Relaxed structures from a DFT study of an O vacancy holding one H in amorphous InGaZnO4 of low density (5.53 g/cm³)

They can include metastable forms and reference structures, such as a clean host or a free molecule. Learned potentials proposed many of the starting structures, and made any amorphous part.

A periodic cell (Ga24HIn24O95Zn24, charge +1), relaxed in r2SCAN:
168
Lattice="13.2654 0 0 0 13.2654 0 0 0 13.2654" pbc="T T T"
In 7.669 1.782 0.047
O 2.886 5.592 0.036
O 11.4 2.927 0.178
Ga 2.811 1.646 0.286
Zn 13.149 2.125 0.689
Zn 10.347 9.439 0.768
O 5.567 4.255 0.889
O 3.647 8.578 1.046
O 6.719 8.76 0.974
O 8.69 10.789 1.026
O 6.342 0.463 1.074
Zn 9.943 6.038 1.346
O 4.191 12.017 1.281
In 10.051 12.378 1.335
O 1.905 0.417 1.364
Zn 3.727 4.615 1.516
In 5.082 10.028 1.46
Ga 2.353 11.887 1.468
O 3.201 2.801 1.637
O 7.962 5.896 1.564
O 8.201 2.864 1.761
Zn 10.229 3.026 1.816
O 9.52 7.906 1.827
O 12.162 12.535 1.801
Ga 7.118 4.344 1.877
Ga 7.616 7.645 2.132
O 11.136 9.936 2.471
Ga 5.413 13.113 2.528
O 10.211 1.219 2.59
O 10.707 4.719 2.581
Zn 3.446 7.613 2.639
O 0.154 2.157 2.673
Zn 8.001 10.763 2.831
O 1.425 11.075 2.808
O 3.799 5.764 3.032
Zn 12.694 10.872 2.999
O 6.144 11.338 3.031
In 2.287 1.689 3.1
In 12.074 0.702 3.387
O 6.202 7.309 3.417
O 9.194 12.187 3.401
Ga 10.077 8.792 3.475
O 3.967 9.941 3.461
O 3.921 0.423 3.623
O 6.592 4.399 3.719
O 8.191 9.016 3.691
In 8.499 0.906 3.843
O 6.445 0.694 4.015
Ga 5.357 5.783 3.976
O 11.123 7.321 4.059
O 2.246 8.009 4.086
Ga 2.111 9.875 4.065
Ga 10.888 5.5 4.185
Zn 13.262 3.27 4.466
Ga 5.236 10.7 4.543
O 1.931 2.994 4.622
O 0.137 9.729 4.612
O 12.228 12.306 4.684
O 8.984 2.712 4.933
Zn 6.971 8.194 4.948
Ga 7.922 4.203 5.003
O 9.184 5.597 5.027
O 11.954 1.944 5.128
Zn 10.274 11.78 5.058
Ga 4.982 0.535 5.163
O 12.381 4.882 5.156
O 10.447 9.817 5.209
In 12.05 8.412 5.52
O 4.686 5.951 5.694
In 2.868 7.009 5.724
O 2.294 10.907 5.67
O 9.43 0.226 5.827
O 5.632 9.413 5.84
O 4.983 12.055 5.808
In 0.279 11.365 5.922
Ga 10.366 1.89 5.962
In 3.048 3.632 6.224
O 4.42 1.816 6.389
O 1.912 5.335 6.458
O 0.188 7.335 6.54
O 6.964 4.125 6.589
Ga 0.073 5.515 6.618
O 7.455 7.207 6.59
Ga 9.209 6.585 6.654
O 10.527 7.797 7.076
In 3.81 10.703 7.08
H 10.376 11.592 7.139
Zn 5.905 5.658 7.306
O 2.898 8.473 7.27
O 1.679 2.506 7.425
In 10.108 9.84 7.489
Zn 8.631 0.32 7.637
Zn 0.992 8.68 7.622
O 13.057 10.29 7.594
Ga 5.626 2.682 7.743
O 9.702 5.133 7.674
In 6.454 8.744 7.745
O 10.013 2.083 7.771
O 4.456 4.161 7.833
O 7.152 1.685 7.896
O 8.101 9.889 7.974
In 2.916 1.062 8.126
In 8.447 3.469 8.054
O 2.963 12.263 8.205
O 12.893 4.786 8.258
O 5.519 7.053 8.681
O 4.821 9.797 8.683
Ga 0.667 3.318 8.808
O 4.738 1.626 9.109
In 3.584 7.902 9.184
O 7.973 12.735 9.225
In 10.955 5.488 9.263
O 7.122 4.216 9.37
Zn 11.03 2.142 9.512
Zn 3.623 4.73 9.501
O 0.752 8.701 9.523
O 10.934 10.04 9.492
Ga 12.747 10.097 9.46
Zn 6.303 0.472 9.62
O 12.94 2.003 9.553
Zn 7.993 10.771 9.618
O 2.132 3.479 9.943
O 2.529 6.321 10.051
Ga 3.132 12.277 10.079
O 2.302 0.638 10.224
O 11.63 7.135 10.349
O 9.07 6.229 10.423
O 10.644 3.828 10.454
O 4.969 12.34 10.49
O 10.204 0.803 10.612
Zn 6.273 7.399 10.603
In 0.438 6.999 10.72
O 6.974 9.232 10.653
Zn 3.805 2.12 10.764
In 5.075 10.205 10.827
O 2.929 10.603 10.772
Ga 7.921 4.871 10.876
O 0.026 10.978 10.986
Zn 0.656 1.339 11.062
O 4.421 8.191 11.125
Ga 8.724 13.145 11.113
O 4.255 3.973 11.318
Zn 10.467 10.414 11.295
O 8.682 11.298 11.345
O 7.035 0.634 11.553
O 0.112 5.142 11.564
Ga 10.185 7.132 11.596
O 6.528 5.916 11.671
Ga 1.46 10.065 11.732
In 1.997 4.392 11.877
Zn 11.603 4.424 12.147
O 7.428 3.541 12.162
O 1.356 8.293 12.17
O 9.665 8.773 12.235
Zn 10.883 1.424 12.302
Ga 5.73 4.399 12.343
O 4.076 1.129 12.398
O 12.752 0.716 12.48
In 5.436 12.854 12.639
O 1.423 2.515 12.654
In 3.218 7.478 12.651
In 7.737 9.806 12.674
O 5.78 10.79 12.748
O 10.694 5.963 12.886
O 11.094 11.064 12.986
In 12.871 12.031 13.038
O 9.313 0.451 13.098
O 1.493 11.193 13.233

A periodic cell (Ga24HIn24O95Zn24, charge +1), relaxed in HSE06:
168
Lattice="13.2654 0 0 0 13.2654 0 0 0 13.2654" pbc="T T T"
In 7.656 1.782 0.042
O 2.907 5.601 0.006
O 11.412 2.924 0.196
Ga 2.806 1.647 0.287
Zn 13.153 2.118 0.69
Zn 10.35 9.437 0.765
O 5.559 4.273 0.883
O 3.663 8.57 1.043
O 6.728 8.797 0.984
O 8.699 10.799 1.019
O 6.316 0.478 1.068
O 4.182 12.002 1.292
In 10.044 12.38 1.335
O 1.922 0.418 1.376
Zn 9.947 6.047 1.353
Zn 3.722 4.63 1.515
O 7.955 5.922 1.52
In 5.076 10.032 1.459
Ga 2.345 11.886 1.47
O 3.173 2.818 1.626
O 8.204 2.906 1.698
Zn 10.22 3.024 1.822
Ga 7.121 4.371 1.847
O 9.521 7.914 1.835
O 12.136 12.544 1.797
Ga 7.625 7.659 2.119
O 11.157 9.92 2.466
Ga 5.417 13.113 2.528
O 10.193 1.225 2.626
O 10.69 4.723 2.594
Zn 3.431 7.619 2.643
O 0.157 2.127 2.682
Zn 7.999 10.763 2.823
O 1.43 11.065 2.812
O 3.822 5.777 3.031
Zn 12.701 10.869 3.003
O 6.139 11.34 3.029
In 2.296 1.695 3.093
In 12.059 0.698 3.389
O 6.238 7.317 3.411
O 9.203 12.18 3.401
Ga 10.092 8.796 3.475
O 3.972 9.934 3.464
O 3.939 0.452 3.615
O 6.621 4.428 3.697
O 8.215 9.032 3.694
In 8.508 0.869 3.892
O 6.459 0.68 4.023
Ga 5.38 5.804 3.967
O 11.134 7.321 4.059
O 2.255 8.013 4.105
Ga 2.117 9.876 4.074
Ga 10.907 5.503 4.189
Zn 13.261 3.252 4.463
Ga 5.234 10.703 4.539
O 1.934 2.967 4.627
O 0.146 9.722 4.63
O 12.252 12.309 4.683
Zn 6.995 8.206 4.944
O 8.969 2.692 4.951
Ga 7.937 4.205 4.986
O 11.946 1.933 5.13
O 12.401 4.881 5.146
O 9.218 5.576 5.054
Zn 10.298 11.763 5.053
Ga 4.988 0.538 5.16
O 10.471 9.808 5.209
In 12.054 8.403 5.516
O 4.719 6.014 5.681
In 2.889 7.011 5.729
O 2.299 10.91 5.675
O 9.443 0.214 5.841
O 5.655 9.431 5.834
O 4.969 12.056 5.798
In 0.286 11.358 5.919
Ga 10.365 1.884 5.968
In 3.024 3.605 6.231
O 4.416 1.808 6.392
O 1.923 5.333 6.416
O 6.976 4.148 6.565
Ga 0.086 5.512 6.611
O 7.474 7.224 6.59
O 0.164 7.331 6.564
Ga 9.217 6.582 6.667
O 10.521 7.81 7.061
In 3.81 10.715 7.08
H 10.389 11.565 7.152
Zn 5.911 5.671 7.286
O 2.893 8.46 7.273
O 1.689 2.48 7.431
In 10.096 9.826 7.496
Zn 8.617 0.335 7.643
Zn 0.987 8.672 7.641
O 13.116 10.335 7.614
O 9.691 5.146 7.714
In 6.45 8.755 7.725
O 9.997 2.097 7.769
Ga 5.61 2.682 7.752
O 4.441 4.158 7.81
O 7.14 1.699 7.869
In 8.431 3.479 8.014
O 8.102 9.867 7.998
In 2.926 1.051 8.128
O 12.894 4.753 8.231
O 2.981 12.267 8.209
O 5.534 7.075 8.671
O 4.815 9.802 8.674
Ga 0.651 3.288 8.795
O 4.732 1.626 9.111
In 3.603 7.894 9.167
O 7.96 12.743 9.23
O 7.112 4.19 9.343
In 10.962 5.447 9.287
O 12.95 1.942 9.508
Zn 11.039 2.113 9.504
Zn 3.581 4.722 9.484
O 0.719 8.707 9.537
O 10.946 10.044 9.484
Ga 12.752 10.129 9.456
Zn 6.295 0.469 9.634
Zn 7.972 10.781 9.622
O 2.095 3.486 9.942
O 2.519 6.338 9.999
Ga 3.14 12.278 10.079
O 2.309 0.634 10.214
O 11.622 7.097 10.352
O 10.76 3.799 10.475
O 9.078 6.158 10.469
O 4.969 12.332 10.495
O 10.186 0.811 10.627
Zn 6.253 7.417 10.609
In 0.432 7.017 10.727
O 6.952 9.249 10.679
Zn 3.787 2.105 10.77
In 5.058 10.204 10.835
O 2.926 10.624 10.798
Ga 7.86 4.856 10.862
Zn 0.646 1.32 11.048
O 0.03 11 10.985
O 4.394 8.198 11.118
Ga 8.72 13.142 11.122
O 4.219 3.957 11.313
Zn 10.457 10.392 11.291
O 8.684 11.3 11.344
O 7.034 0.619 11.568
O 0.146 5.19 11.611
O 6.475 5.9 11.636
Ga 10.183 7.11 11.605
Ga 1.449 10.082 11.738
In 1.995 4.386 11.882
O 7.369 3.52 12.134
Zn 11.635 4.441 12.181
O 1.357 8.31 12.167
O 9.649 8.757 12.227
Zn 10.88 1.428 12.314
Ga 5.689 4.392 12.338
O 4.06 1.107 12.402
O 12.752 0.706 12.478
O 1.425 2.509 12.645
In 5.431 12.852 12.645
In 3.204 7.494 12.652
In 7.735 9.826 12.676
O 5.77 10.799 12.748
O 10.734 5.987 12.909
O 11.096 11.053 12.98
In 12.852 12.031 13.039
O 9.306 0.459 13.115
O 1.463 11.194 13.25
